Relaxed structures from a DFT study of Ge on Ga's site at the extrinsic stacking fault on (0001) in GaN (P63mc)

They can include metastable forms and reference structures, such as a clean host or a free molecule. Learned potentials proposed many of the starting structures, and made any amorphous part.

A guest at one site (Ga131GeN132, charge +1), relaxed in r2SCAN:
264
Lattice="9.551 -5.5143 0 0 11.0286 0 0 0 28.5262" pbc="T T T"
Ga 4.776 -2.758 -0.001
Ga 7.959 -2.758 0
Ga 0 0 0.001
Ga 3.184 0 0
Ga 6.368 0 -0.001
Ga 1.592 2.757 0
Ga 4.776 2.757 -0.001
Ga 7.96 2.757 0
Ga 0 5.514 -0.001
Ga 3.184 5.514 -0.001
Ga 6.368 5.514 0
Ga 1.592 8.271 0
N 4.776 -2.758 1.947
N 7.959 -2.758 1.948
N 0 0 1.948
N 3.184 0 1.948
N 6.368 0 1.947
N 1.592 2.757 1.948
N 4.776 2.757 1.947
N 7.96 2.757 1.948
N 0 5.514 1.947
N 3.184 5.514 1.947
N 6.368 5.514 1.948
N 1.592 8.271 1.948
Ga 6.368 -3.677 2.59
Ga 1.592 -0.92 2.591
Ga 4.776 -0.92 2.59
Ga 7.96 -0.919 2.59
Ga 0 1.838 2.591
Ga 3.184 1.838 2.59
Ga 6.368 1.838 2.59
Ga 1.592 4.595 2.59
Ga 4.776 4.595 2.59
Ga 7.959 4.595 2.591
Ga 0 7.352 2.59
Ga 3.184 7.352 2.59
N 6.368 -3.677 4.541
N 1.592 -0.92 4.541
N 4.776 -0.92 4.541
N 7.96 -0.92 4.541
N 0 1.838 4.541
N 3.184 1.838 4.541
N 6.368 1.838 4.541
N 1.592 4.595 4.541
N 4.776 4.595 4.541
N 7.959 4.595 4.541
N 0 7.352 4.541
N 3.184 7.352 4.541
Ga 4.776 -2.758 5.18
Ga 7.959 -2.758 5.18
Ga 0 0 5.18
Ga 3.184 0 5.18
Ga 6.368 0 5.18
Ga 1.592 2.757 5.18
Ga 4.776 2.757 5.18
Ga 7.96 2.757 5.18
Ga 0 5.514 5.18
Ga 3.184 5.514 5.18
Ga 6.368 5.514 5.18
Ga 1.592 8.271 5.18
N 4.776 -2.758 7.133
N 7.959 -2.758 7.134
N 0 -0.001 7.134
N 3.184 0 7.134
N 6.368 -0.001 7.133
N 1.592 2.757 7.134
N 4.776 2.757 7.133
N 7.96 2.757 7.134
N 0 5.514 7.133
N 3.184 5.514 7.133
N 6.368 5.514 7.134
N 1.592 8.271 7.134
Ga 6.367 -3.677 7.77
Ga 1.592 -0.92 7.769
Ga 4.776 -0.92 7.769
Ga 7.96 -0.92 7.769
Ga 0 1.838 7.769
Ga 3.184 1.838 7.77
Ga 6.368 1.838 7.769
Ga 1.592 4.595 7.769
Ga 4.776 4.595 7.769
Ga 7.959 4.595 7.769
Ga 0 7.352 7.77
Ga 3.184 7.352 7.769
N 6.367 -3.676 9.727
N 1.592 -0.92 9.726
N 4.776 -0.92 9.726
N 7.96 -0.92 9.726
N 0 1.838 9.726
N 3.184 1.838 9.727
N 6.368 1.838 9.726
N 1.592 4.595 9.726
N 4.776 4.595 9.726
N 7.959 4.595 9.726
N 0 7.351 9.727
N 3.184 7.352 9.726
Ga 4.775 -2.757 10.357
Ga 7.959 -2.757 10.356
Ga 0 -0.001 10.355
Ga 3.185 -0.001 10.356
Ga 6.368 -0.001 10.355
Ga 1.592 2.757 10.356
Ga 4.777 2.757 10.357
Ga 7.959 2.756 10.356
Ga 0 5.513 10.357
Ga 3.184 5.514 10.355
Ga 6.367 5.514 10.356
Ga 1.593 8.27 10.356
N 4.773 -2.756 12.32
N 7.959 -2.757 12.319
N 0 -0.001 12.319
N 3.185 0 12.319
N 6.368 -0.001 12.316
N 1.593 2.757 12.319
N 4.778 2.758 12.32
N 7.959 2.756 12.319
N 0 5.511 12.32
N 3.184 5.514 12.316
N 6.367 5.514 12.319
N 1.592 8.27 12.319
Ga 7.958 -4.595 12.944
Ga 6.366 -1.837 12.949
Ga 1.594 0.92 12.944
Ga 4.778 0.919 12.949
Ga 7.959 0.916 12.949
Ga 3.186 3.677 12.949
Ga 1.592 6.431 12.949
Ga 4.774 6.434 12.949
Ga 0 9.188 12.944
Ga 3.182 -1.838 12.951
Ga 0 3.674 12.951
Ga 6.369 3.676 12.951
N 7.957 -4.594 14.913
N 3.177 -1.834 14.922
N 6.364 -1.837 14.912
N 1.594 0.92 14.913
N 4.779 0.921 14.912
N 7.96 0.915 14.912
N 0 3.667 14.922
N 3.187 3.677 14.912
N 6.375 3.68 14.922
N 1.591 6.429 14.912
N 4.773 6.435 14.912
N 0 9.188 14.913
Ga 6.361 -3.673 15.543
Ga 1.586 -0.916 15.526
Ga 4.775 -0.916 15.545
Ga 7.956 -0.922 15.545
Ga 0 1.831 15.526
Ga 3.191 1.841 15.543
Ga 6.371 1.836 15.545
Ga 1.595 4.592 15.545
Ga 4.776 4.599 15.545
Ga 7.965 4.598 15.526
Ga 0 7.344 15.543
Ga 3.18 7.351 15.545
N 6.364 -3.675 17.502
N 1.539 -0.889 17.527
N 4.765 -0.916 17.504
N 7.962 -0.931 17.504
N 0 1.776 17.527
N 3.187 1.84 17.502
N 6.376 1.846 17.504
N 1.59 4.583 17.504
N 4.787 4.598 17.504
N 8.013 4.626 17.527
N 0 7.348 17.502
N 3.175 7.36 17.504
Ga 6.368 0 18.15
Ga 3.184 5.514 18.15
Ga 4.769 -2.754 18.152
Ga 7.939 -2.755 18.16
Ge 0 0 18.151
Ga 3.197 0.016 18.16
Ga 7.968 2.737 18.16
Ga 1.613 2.759 18.16
Ga 4.782 2.76 18.152
Ga 0 5.506 18.152
Ga 6.355 5.531 18.16
Ga 1.584 8.252 18.16
N 0 0 20.035
N 4.775 -2.757 20.098
N 7.958 -2.759 20.099
N 3.183 0.001 20.099
N 6.368 0 20.096
N 1.593 2.755 20.099
N 4.776 2.757 20.098
N 7.961 2.756 20.099
N 0 5.513 20.098
N 3.184 5.514 20.096
N 6.368 5.516 20.099
N 1.59 8.271 20.099
Ga 1.611 -0.93 20.747
Ga 4.78 -0.921 20.749
Ga 7.959 -0.915 20.749
Ga 6.365 1.835 20.749
Ga 0 1.859 20.747
Ga 1.593 4.599 20.749
Ga 4.772 4.593 20.749
Ga 7.941 4.584 20.747
Ga 3.187 7.349 20.749
Ga 6.363 -3.674 20.754
Ga 3.188 1.84 20.753
Ga 0 7.347 20.753
N 6.367 -3.676 22.693
N 1.587 -0.916 22.681
N 4.775 -0.919 22.691
N 7.96 -0.921 22.691
N 0 1.831 22.681
N 3.185 1.838 22.693
N 6.369 1.838 22.691
N 1.592 4.594 22.691
N 4.777 4.595 22.691
N 7.965 4.598 22.68
N 0 7.351 22.693
N 3.183 7.353 22.691
Ga 4.775 -2.757 23.344
Ga 7.958 -2.758 23.342
Ga 0 0 23.346
Ga 3.184 0.001 23.341
Ga 6.368 0 23.343
Ga 1.593 2.756 23.341
Ga 4.777 2.758 23.344
Ga 7.96 2.756 23.341
Ga 0 5.512 23.344
Ga 3.184 5.514 23.343
Ga 6.367 5.515 23.341
Ga 1.591 8.27 23.341
N 4.776 -2.758 25.286
N 7.961 -2.758 25.284
N 0 0 25.285
N 3.183 -0.001 25.284
N 6.368 0 25.286
N 1.591 2.756 25.284
N 4.776 2.757 25.286
N 7.96 2.758 25.283
N 0 5.514 25.286
N 3.184 5.514 25.286
N 6.369 5.513 25.284
N 1.592 8.273 25.284
Ga 6.368 -3.677 25.934
Ga 1.592 -0.92 25.936
Ga 4.776 -0.919 25.935
Ga 7.96 -0.92 25.935
Ga 0 1.838 25.936
Ga 3.184 1.837 25.934
Ga 6.368 1.838 25.934
Ga 1.592 4.595 25.935
Ga 4.776 4.595 25.935
Ga 7.959 4.595 25.936
Ga 0 7.353 25.934
Ga 3.184 7.352 25.935
N 6.368 -3.677 27.879
N 1.592 -0.919 27.88
N 4.776 -0.919 27.88
N 7.959 -0.92 27.88
N 0 1.837 27.88
N 3.184 1.838 27.879
N 6.368 1.838 27.88
N 1.592 4.594 27.88
N 4.776 4.595 27.88
N 7.96 4.595 27.88
N 0 7.352 27.879
N 3.184 7.352 27.88

A guest at one site (Ga131GeN132, charge +1), relaxed in r2SCAN:
264
Lattice="9.551 -5.5143 0 0 11.0286 0 0 0 28.5262" pbc="T T T"
Ga 7.955 -2.756 0
Ga 6.371 -0.003 0.004
Ga 9.548 0.003 0
Ga 7.963 2.758 0
Ga 3.184 5.519 0.004
Ga 6.37 5.517 0
Ga 9.547 5.512 0.004
Ga 1.591 8.267 0
Ga 4.776 8.267 0
N 4.775 -2.756 1.942
N 7.96 -2.758 1.942
N -0.001 -0.001 1.943
N 3.183 0.006 1.931
N 6.368 -0.001 1.943
N 1.597 2.754 1.931
N 4.77 2.754 1.931
N 7.958 2.756 1.942
N 0.001 5.513 1.942
N 3.183 5.515 1.943
N 6.366 5.513 1.942
N 1.592 8.272 1.942
Ga 6.367 -3.676 2.594
Ga 1.591 -0.919 2.592
Ga 4.776 -0.919 2.592
Ga 7.96 -0.92 2.594
Ga 0 1.837 2.592
Ga 3.183 1.838 2.597
Ga 6.367 1.837 2.592
Ga 1.592 4.596 2.592
Ga 4.774 4.596 2.592
Ga 7.958 4.594 2.594
Ga 0 7.352 2.594
Ga 3.183 7.354 2.594
N 6.367 -3.676 4.537
N 1.593 -0.918 4.534
N 4.774 -0.918 4.534
N 7.959 -0.919 4.537
N 0.001 1.839 4.534
N 3.184 1.838 4.535
N 6.366 1.839 4.534
N 1.592 4.593 4.534
N 4.775 4.593 4.534
N 7.959 4.595 4.537
N 0 7.352 4.537
N 3.184 7.352 4.537
Ga 4.775 -2.757 5.185
Ga 7.959 -2.757 5.185
Ga 0 0 5.185
Ga 3.184 -0.001 5.187
Ga 6.367 0 5.185
Ga 1.591 2.757 5.187
Ga 4.776 2.757 5.187
Ga 7.959 2.757 5.185
Ga 0 5.514 5.185
Ga 3.184 5.513 5.185
Ga 6.367 5.514 5.185
Ga 1.592 8.271 5.185
N 4.776 -2.757 7.131
N 7.96 -2.758 7.131
N 0 0 7.13
N 3.184 0 7.131
N 6.367 0 7.13
N 1.592 2.757 7.131
N 4.775 2.757 7.131
N 7.959 2.757 7.131
N 0 5.514 7.131
N 3.184 5.514 7.13
N 6.367 5.514 7.131
N 1.592 8.272 7.131
Ga 6.367 -3.676 7.777
Ga 1.592 -0.919 7.777
Ga 4.776 -0.919 7.777
Ga 7.959 -0.919 7.776
Ga 0 1.838 7.777
Ga 3.184 1.838 7.778
Ga 6.368 1.838 7.777
Ga 1.592 4.595 7.777
Ga 4.776 4.595 7.777
Ga 7.959 4.595 7.776
Ga 0 7.352 7.777
Ga 3.184 7.352 7.776
N 6.368 -3.676 9.725
N 1.592 -0.919 9.725
N 4.776 -0.919 9.725
N 7.96 -0.919 9.725
N 0 1.838 9.725
N 3.184 1.838 9.726
N 6.368 1.838 9.725
N 1.592 4.595 9.725
N 4.776 4.595 9.725
N 7.96 4.595 9.725
N 0 7.352 9.725
N 3.184 7.352 9.725
Ga 4.776 -2.757 10.366
Ga 7.96 -2.757 10.366
Ga 0 0 10.366
Ga 3.184 0 10.367
Ga 6.368 0 10.366
Ga 1.592 2.757 10.367
Ga 4.776 2.757 10.367
Ga 7.96 2.757 10.366
Ga 0 5.514 10.366
Ga 3.184 5.514 10.366
Ga 6.368 5.514 10.366
Ga 1.592 8.271 10.366
N 4.776 -2.757 12.319
N 7.96 -2.757 12.319
N 0.001 0 12.32
N 3.184 0 12.32
N 6.368 0 12.32
N 1.592 2.757 12.32
N 4.776 2.757 12.32
N 7.96 2.757 12.32
N 0.001 5.514 12.319
N 3.184 5.514 12.32
N 6.368 5.514 12.319
N 1.593 8.271 12.319
Ga 7.96 -4.595 12.96
Ga 3.184 -1.838 12.96
Ga 6.368 -1.838 12.96
Ga 1.592 0.919 12.96
Ga 4.776 0.919 12.96
Ga 7.96 0.919 12.96
Ga 0.001 3.676 12.96
Ga 3.184 3.676 12.96
Ga 6.368 3.676 12.96
Ga 1.592 6.433 12.96
Ga 4.776 6.433 12.96
Ga 0.001 9.19 12.96
N 7.96 -4.595 14.916
N 3.185 -1.838 14.916
N 6.368 -1.838 14.916
N 1.593 0.919 14.916
N 4.776 0.919 14.916
N 7.96 0.919 14.916
N 0.001 3.676 14.916
N 3.185 3.676 14.916
N 6.368 3.676 14.916
N 1.593 6.434 14.916
N 4.776 6.433 14.916
N 0.001 9.19 14.916
Ga 6.368 -3.676 15.553
Ga 1.592 -0.919 15.552
Ga 4.777 -0.919 15.552
Ga 7.96 -0.919 15.553
Ga 0.001 1.838 15.552
Ga 3.185 1.838 15.552
Ga 6.368 1.838 15.552
Ga 1.593 4.595 15.552
Ga 4.776 4.595 15.552
Ga 7.96 4.595 15.553
Ga 0.001 7.352 15.553
Ga 3.185 7.352 15.553
N 6.368 -3.676 17.512
N 1.592 -0.919 17.512
N 4.777 -0.919 17.512
N 7.96 -0.919 17.512
N 0.001 1.838 17.511
N 3.185 1.838 17.512
N 6.369 1.838 17.512
N 1.593 4.596 17.511
N 4.776 4.596 17.512
N 7.96 4.595 17.512
N 0.001 7.352 17.512
N 3.185 7.352 17.512
Ga 4.777 -2.757 18.147
Ga 7.96 -2.757 18.147
Ga 0.001 0 18.147
Ga 3.185 -0.001 18.145
Ga 6.368 0 18.147
Ga 1.592 2.758 18.145
Ga 4.777 2.758 18.145
Ga 7.96 2.757 18.147
Ga 0.001 5.515 18.147
Ga 3.185 5.514 18.147
Ga 6.368 5.515 18.147
Ga 1.593 8.272 18.147
N 4.777 -2.756 20.106
N 7.96 -2.758 20.106
N 0.001 0 20.107
N 3.185 -0.001 20.105
N 6.368 0 20.107
N 1.592 2.758 20.105
N 4.777 2.758 20.105
N 7.96 2.757 20.106
N 0.002 5.514 20.106
N 3.184 5.514 20.107
N 6.367 5.514 20.106
N 1.592 8.272 20.106
Ga 6.368 -3.676 20.736
Ga 1.592 -0.919 20.735
Ga 4.777 -0.919 20.735
Ga 7.961 -0.919 20.735
Ga 0 1.838 20.735
Ga 3.184 1.838 20.722
Ga 6.369 1.838 20.735
Ga 1.592 4.596 20.735
Ga 4.777 4.596 20.735
Ga 7.959 4.595 20.735
Ga 0.001 7.352 20.736
Ga 3.185 7.353 20.735
N 6.368 -3.676 22.697
N 1.595 -0.917 22.701
N 4.773 -0.917 22.701
N 7.959 -0.919 22.694
N 0.004 1.839 22.701
N 3.184 1.838 22.688
N 6.364 1.839 22.701
N 1.593 4.591 22.701
N 4.775 4.591 22.701
N 7.96 4.595 22.694
N 0.001 7.352 22.697
N 3.184 7.352 22.694
Ga 7.959 -2.756 23.326
Ga 3.184 0.005 23.306
Ga 6.37 -0.002 23.327
Ga 1.596 2.755 23.306
Ga 4.772 2.755 23.306
Ga 7.96 2.758 23.326
Ga -0.001 5.514 23.326
Ga 3.184 5.517 23.327
Ga 6.369 5.514 23.326
Ga 9.549 5.513 23.327
Ga 1.593 8.27 23.326
Ga 4.775 8.27 23.326
N 7.971 -2.76 25.283
N 4.772 -2.746 25.283
N 6.371 -0.002 25.283
N 3.184 0.062 25.303
N 1.646 2.726 25.304
N 4.722 2.726 25.303
N 7.948 2.754 25.283
N 0.008 5.505 25.283
N 3.184 5.518 25.283
N 6.36 5.505 25.283
N 9.548 5.512 25.283
N 1.596 8.282 25.283
Ga 6.367 -3.676 25.925
Ga 9.539 -3.692 25.935
Ga 4.796 -0.922 25.935
Ga 7.965 -0.923 25.93
Ge 3.184 1.838 25.925
Ga 6.38 1.822 25.935
Ga 1.599 4.614 25.935
Ga 4.768 4.614 25.935
Ga 7.954 4.592 25.93
Ga 0 7.352 25.925
Ga 3.184 7.359 25.93
Ga 1.572 10.106 25.935
N 3.184 1.838 27.809
N 6.367 -3.676 27.872
N 1.591 -0.918 27.875
N 4.776 -0.918 27.875
N 7.96 -0.92 27.875
N 0.001 1.836 27.875
N 6.366 1.836 27.875
N 1.594 4.595 27.875
N 4.774 4.595 27.875
N 7.959 4.595 27.875
N 0 7.352 27.872
N 3.184 7.353 27.875
Ga 3.184 -0.021 28.523
Ga 1.574 2.767 28.523
Ga 4.793 2.767 28.523

A guest at one site (Ga131GeN132, charge +1), relaxed in r2SCAN:
264
Lattice="9.551 -5.5143 0 0 11.0286 0 0 0 28.5262" pbc="T T T"
Ga 7.94 -2.754 0.001
Ga 3.197 0.016 0.001
Ga 7.967 2.738 0.001
Ga 1.613 2.76 0.001
Ga 6.356 5.53 0.001
Ga 1.585 8.253 0.001
N 4.776 -2.757 1.942
N 7.959 -2.759 1.941
N 0.001 0 1.875
N 3.184 0.002 1.941
N 6.368 0 1.938
N 1.593 2.756 1.941
N 4.777 2.757 1.942
N 7.962 2.757 1.941
N 0.001 5.514 1.942
N 3.184 5.514 1.938
N 6.369 5.516 1.941
N 1.591 8.271 1.941
Ga 6.364 -3.674 2.596
Ga 1.611 -0.93 2.59
Ga 4.78 -0.92 2.592
Ga 7.959 -0.915 2.592
Ga 3.188 1.84 2.596
Ga 6.365 1.835 2.592
Ga 0.001 1.859 2.589
Ga 1.593 4.599 2.592
Ga 4.772 4.594 2.592
Ga 7.942 4.585 2.59
Ga 0.001 7.348 2.596
Ga 3.187 7.35 2.592
N 6.368 -3.676 4.536
N 1.587 -0.916 4.523
N 4.775 -0.918 4.534
N 7.96 -0.92 4.534
N 0.001 1.832 4.523
N 3.185 1.838 4.536
N 6.369 1.839 4.534
N 1.593 4.594 4.534
N 4.777 4.596 4.534
N 7.966 4.599 4.523
N 0.001 7.352 4.536
N 3.183 7.353 4.534
Ga 4.775 -2.756 5.187
Ga 7.959 -2.757 5.184
Ga 0.001 0 5.189
Ga 3.185 0.001 5.184
Ga 6.368 0 5.186
Ga 1.594 2.757 5.184
Ga 4.778 2.758 5.187
Ga 7.961 2.756 5.185
Ga 0.001 5.513 5.187
Ga 3.184 5.514 5.186
Ga 6.368 5.515 5.185
Ga 1.592 8.271 5.185
N 4.776 -2.757 7.129
N 7.961 -2.758 7.127
N 0.001 0 7.128
N 3.183 -0.001 7.127
N 6.368 0 7.129
N 1.591 2.756 7.127
N 4.776 2.757 7.129
N 7.96 2.759 7.127
N 0.001 5.515 7.129
N 3.184 5.514 7.129
N 6.37 5.514 7.127
N 1.592 8.273 7.127
Ga 6.369 -3.676 7.777
Ga 1.593 -0.919 7.78
Ga 4.776 -0.919 7.778
Ga 7.96 -0.919 7.778
Ga 0.001 1.839 7.78
Ga 3.184 1.838 7.777
Ga 6.368 1.838 7.778
Ga 1.592 4.595 7.778
Ga 4.776 4.595 7.778
Ga 7.96 4.595 7.78
Ga 0.001 7.353 7.777
Ga 3.184 7.353 7.778
N 6.368 -3.676 9.723
N 1.592 -0.919 9.724
N 4.776 -0.919 9.724
N 7.96 -0.919 9.724
N 0.001 1.838 9.724
N 3.184 1.838 9.723
N 6.368 1.838 9.724
N 1.593 4.595 9.724
N 4.777 4.596 9.724
N 7.96 4.596 9.724
N 0.001 7.353 9.723
N 3.184 7.353 9.724
Ga 4.776 -2.757 10.368
Ga 7.96 -2.757 10.369
Ga 0.001 0 10.369
Ga 3.184 0 10.369
Ga 6.368 0 10.368
Ga 1.593 2.757 10.369
Ga 4.776 2.757 10.368
Ga 7.96 2.757 10.369
Ga 0.001 5.514 10.368
Ga 3.184 5.514 10.368
Ga 6.368 5.515 10.369
Ga 1.592 8.271 10.369
N 4.776 -2.757 12.318
N 7.96 -2.757 12.319
N 0.001 0 12.319
N 3.184 0 12.319
N 6.368 0 12.318
N 1.592 2.757 12.319
N 4.776 2.757 12.318
N 7.96 2.757 12.319
N 0.001 5.514 12.318
N 3.184 5.514 12.318
N 6.368 5.514 12.319
N 1.592 8.272 12.319
Ga 7.96 -4.595 12.963
Ga 3.184 -1.838 12.962
Ga 6.368 -1.838 12.962
Ga 1.593 0.919 12.963
Ga 4.776 0.919 12.962
Ga 7.96 0.919 12.962
Ga 0.001 3.676 12.962
Ga 3.184 3.676 12.962
Ga 6.368 3.676 12.962
Ga 1.592 6.433 12.962
Ga 4.776 6.433 12.962
Ga 0.001 9.19 12.963
N 7.96 -4.595 14.916
N 3.184 -1.838 14.915
N 6.368 -1.838 14.915
N 1.592 0.919 14.916
N 4.776 0.919 14.915
N 7.96 0.919 14.915
N 0.001 3.676 14.915
N 3.184 3.676 14.915
N 6.368 3.676 14.915
N 1.592 6.433 14.915
N 4.776 6.433 14.915
N 0.001 9.19 14.916
Ga 6.368 -3.676 15.555
Ga 1.592 -0.919 15.556
Ga 4.776 -0.919 15.555
Ga 7.96 -0.919 15.555
Ga 0.001 1.838 15.556
Ga 3.184 1.838 15.555
Ga 6.368 1.838 15.555
Ga 1.592 4.595 15.555
Ga 4.776 4.595 15.555
Ga 7.96 4.595 15.556
Ga 0.001 7.352 15.555
Ga 3.184 7.352 15.555
N 6.368 -3.676 17.511
N 1.592 -0.919 17.512
N 4.776 -0.919 17.512
N 7.96 -0.919 17.512
N 0.001 1.838 17.512
N 3.184 1.838 17.512
N 6.368 1.838 17.512
N 1.592 4.595 17.512
N 4.776 4.595 17.512
N 7.96 4.595 17.512
N 0.001 7.352 17.512
N 3.184 7.352 17.512
Ga 4.776 -2.757 18.15
Ga 7.959 -2.757 18.149
Ga 0.001 0 18.15
Ga 3.184 0 18.149
Ga 6.368 0 18.15
Ga 1.593 2.757 18.149
Ga 4.776 2.757 18.15
Ga 7.96 2.757 18.149
Ga 0.001 5.514 18.15
Ga 3.184 5.514 18.15
Ga 6.368 5.514 18.149
Ga 1.592 8.271 18.149
N 4.776 -2.757 20.107
N 7.959 -2.757 20.106
N 0.001 0 20.107
N 3.185 0 20.106
N 6.368 0 20.107
N 1.593 2.757 20.106
N 4.776 2.757 20.107
N 7.96 2.757 20.106
N 0.001 5.514 20.107
N 3.184 5.514 20.107
N 6.368 5.514 20.106
N 1.592 8.271 20.106
Ga 6.368 -3.676 20.739
Ga 1.593 -0.92 20.737
Ga 4.776 -0.919 20.739
Ga 7.96 -0.919 20.739
Ga 0.001 1.839 20.736
Ga 3.184 1.838 20.739
Ga 6.368 1.838 20.739
Ga 1.593 4.595 20.739
Ga 4.776 4.595 20.739
Ga 7.959 4.594 20.736
Ga 0.001 7.352 20.739
Ga 3.184 7.352 20.739
N 6.368 -3.677 22.699
N 1.594 -0.92 22.698
N 4.776 -0.919 22.698
N 7.96 -0.92 22.699
N 0.001 1.839 22.697
N 3.184 1.838 22.699
N 6.369 1.838 22.699
N 1.593 4.594 22.699
N 4.777 4.596 22.698
N 7.959 4.594 22.697
N 0.001 7.353 22.699
N 3.184 7.352 22.698
Ga 4.776 -2.757 23.327
Ga 7.959 -2.757 23.327
Ga 0.001 0 23.314
Ga 3.185 0 23.327
Ga 6.368 0 23.328
Ga 1.593 2.757 23.327
Ga 4.777 2.757 23.327
Ga 7.96 2.756 23.327
Ga 0.001 5.513 23.327
Ga 3.184 5.514 23.328
Ga 6.367 5.514 23.327
Ga 1.593 8.271 23.327
N 4.777 -2.758 25.287
N 7.963 -2.76 25.293
N 0.001 0 25.281
N 3.181 -0.001 25.293
N 6.368 0 25.289
N 1.59 2.754 25.293
N 4.776 2.757 25.287
N 7.961 2.761 25.293
N 0.001 5.514 25.287
N 3.184 5.514 25.289
N 6.372 5.513 25.293
N 1.592 8.275 25.293
Ga 6.365 -3.675 25.919
Ga 1.589 -0.917 25.898
Ga 4.777 -0.92 25.918
Ga 7.961 -0.918 25.918
Ga 0.001 1.833 25.898
Ga 3.187 1.839 25.919
Ga 6.367 1.838 25.919
Ga 1.592 4.596 25.918
Ga 4.776 4.594 25.919
Ga 7.964 4.597 25.898
Ga 0.001 7.349 25.919
Ga 3.186 7.352 25.918
N 6.365 -3.675 27.875
N 1.539 -0.888 27.896
N 4.765 -0.917 27.876
N 7.964 -0.93 27.876
N 0.001 1.775 27.896
N 3.188 1.84 27.875
N 6.376 1.847 27.876
N 1.589 4.584 27.876
N 4.788 4.598 27.876
N 8.014 4.626 27.896
N 0.001 7.349 27.875
N 3.177 7.361 27.876
Ga 4.771 -2.754 28.522
Ge 0.001 0 28.517
Ga 6.368 0 28.518
Ga 4.782 2.76 28.522
Ga 0.001 5.508 28.522
Ga 3.184 5.514 28.518
